Relaxed structures from a DFT study of a single Cu adatom on W(110) under 3% of biaxial compression

They can include metastable forms and reference structures, such as a clean host or a free molecule. Learned potentials proposed many of the starting structures, and made any amorphous part.

A clean slab (W64), relaxed in r2SCAN+rVV10 with the first 32 atoms held:
64
Lattice="10.6235 0 0 -3.5412 10.016 0 0 0 22.2" pbc="T T F"
W 0 0 2
W 2.656 0 2
W 5.312 0 2
W 7.968 0 2
W -0.885 2.504 2
W 1.771 2.504 2
W 4.426 2.504 2
W 7.082 2.504 2
W -1.771 5.008 2
W 0.885 5.008 2
W 3.541 5.008 2
W 6.197 5.008 2
W -2.656 7.512 2
W 0 7.512 2
W 2.656 7.512 2
W 5.312 7.512 2
W 0.885 1.252 4.236
W 3.541 1.252 4.236
W 6.197 1.252 4.236
W 8.853 1.252 4.236
W 0 3.756 4.236
W 2.656 3.756 4.236
W 5.312 3.756 4.236
W 7.968 3.756 4.236
W -0.885 6.26 4.236
W 1.771 6.26 4.236
W 4.426 6.26 4.236
W 7.082 6.26 4.236
W -1.771 8.764 4.236
W 0.885 8.764 4.236
W 3.541 8.764 4.236
W 6.197 8.764 4.236
W 0 0 6.528
W 2.656 0 6.528
W 5.312 0 6.528
W 7.968 0 6.528
W -0.885 2.504 6.528
W 1.771 2.504 6.528
W 4.426 2.504 6.528
W 7.082 2.504 6.528
W -1.771 5.008 6.528
W 0.885 5.008 6.528
W 3.541 5.008 6.528
W 6.197 5.008 6.528
W -2.656 7.512 6.528
W 0 7.512 6.528
W 2.656 7.512 6.528
W 5.312 7.512 6.528
W 0.885 1.252 8.753
W 3.541 1.252 8.753
W 6.197 1.252 8.753
W 8.853 1.252 8.753
W 0 3.756 8.753
W 2.656 3.756 8.753
W 5.312 3.756 8.753
W 7.968 3.756 8.753
W -0.885 6.26 8.753
W 1.771 6.26 8.753
W 4.426 6.26 8.753
W 7.082 6.26 8.753
W -1.771 8.764 8.753
W 0.885 8.764 8.753
W 3.541 8.764 8.753
W 6.197 8.764 8.753

A clean slab (W64), relaxed in PBEsol with the first 32 atoms held:
64
Lattice="10.5996 0 0 -3.5332 9.9934 0 0 0 22.1501" pbc="T T F"
W 0 0 1.995
W 2.65 0 1.995
W 5.3 0 1.995
W 7.95 0 1.995
W -0.883 2.498 1.995
W 1.767 2.498 1.995
W 4.417 2.498 1.995
W 7.066 2.498 1.995
W -1.767 4.997 1.995
W 0.883 4.997 1.995
W 3.533 4.997 1.995
W 6.183 4.997 1.995
W -2.65 7.495 1.995
W 0 7.495 1.995
W 2.65 7.495 1.995
W 5.3 7.495 1.995
W 0.883 1.249 4.226
W 3.533 1.249 4.226
W 6.183 1.249 4.226
W 8.833 1.249 4.226
W 0 3.748 4.226
W 2.65 3.748 4.226
W 5.3 3.748 4.226
W 7.95 3.748 4.226
W -0.883 6.246 4.226
W 1.767 6.246 4.226
W 4.417 6.246 4.226
W 7.066 6.246 4.226
W -1.767 8.744 4.226
W 0.883 8.744 4.226
W 3.533 8.744 4.226
W 6.183 8.744 4.226
W 0 0 6.512
W 2.65 0 6.512
W 5.3 0 6.512
W 7.95 0 6.512
W -0.883 2.498 6.512
W 1.767 2.498 6.512
W 4.417 2.498 6.512
W 7.066 2.498 6.512
W -1.767 4.997 6.512
W 0.883 4.997 6.512
W 3.533 4.997 6.512
W 6.183 4.997 6.512
W -2.65 7.495 6.512
W 0 7.495 6.512
W 2.65 7.495 6.512
W 5.3 7.495 6.512
W 0.883 1.249 8.732
W 3.533 1.249 8.732
W 6.183 1.249 8.732
W 8.833 1.249 8.732
W 0 3.748 8.732
W 2.65 3.748 8.732
W 5.3 3.748 8.732
W 7.95 3.748 8.732
W -0.883 6.246 8.732
W 1.767 6.246 8.732
W 4.417 6.246 8.732
W 7.066 6.246 8.732
W -1.767 8.744 8.732
W 0.883 8.744 8.732
W 3.533 8.744 8.732
W 6.183 8.744 8.732

A clean slab (W64), relaxed in RPBE with the first 32 atoms held:
64
Lattice="10.7442 0 0 -3.5814 10.1297 0 0 0 22.4522" pbc="T T F"
W 0 0 2.023
W 2.686 0 2.023
W 5.372 0 2.023
W 8.058 0 2.023
W -0.895 2.532 2.023
W 1.791 2.532 2.023
W 4.477 2.532 2.023
W 7.163 2.532 2.023
W -1.791 5.065 2.023
W 0.895 5.065 2.023
W 3.581 5.065 2.023
W 6.268 5.065 2.023
W -2.686 7.597 2.023
W 0 7.597 2.023
W 2.686 7.597 2.023
W 5.372 7.597 2.023
W 0.895 1.266 4.284
W 3.581 1.266 4.284
W 6.268 1.266 4.284
W 8.954 1.266 4.284
W 0 3.799 4.284
W 2.686 3.799 4.284
W 5.372 3.799 4.284
W 8.058 3.799 4.284
W -0.895 6.331 4.284
W 1.791 6.331 4.284
W 4.477 6.331 4.284
W 7.163 6.331 4.284
W -1.791 8.864 4.284
W 0.895 8.864 4.284
W 3.581 8.864 4.284
W 6.267 8.864 4.284
W 0 0 6.603
W 2.686 0 6.603
W 5.372 0 6.603
W 8.058 0 6.603
W -0.895 2.532 6.603
W 1.791 2.532 6.603
W 4.477 2.532 6.603
W 7.163 2.532 6.603
W -1.791 5.065 6.603
W 0.895 5.065 6.603
W 3.581 5.065 6.603
W 6.268 5.065 6.603
W -2.686 7.597 6.603
W 0 7.597 6.603
W 2.686 7.597 6.603
W 5.372 7.597 6.603
W 0.895 1.266 8.851
W 3.581 1.266 8.851
W 6.268 1.266 8.851
W 8.954 1.266 8.851
W 0 3.799 8.851
W 2.686 3.799 8.851
W 5.372 3.799 8.851
W 8.058 3.799 8.851
W -0.895 6.331 8.851
W 1.791 6.331 8.851
W 4.477 6.331 8.851
W 7.163 6.331 8.851
W -1.791 8.864 8.851
W 0.895 8.864 8.851
W 3.581 8.864 8.851
W 6.267 8.864 8.851
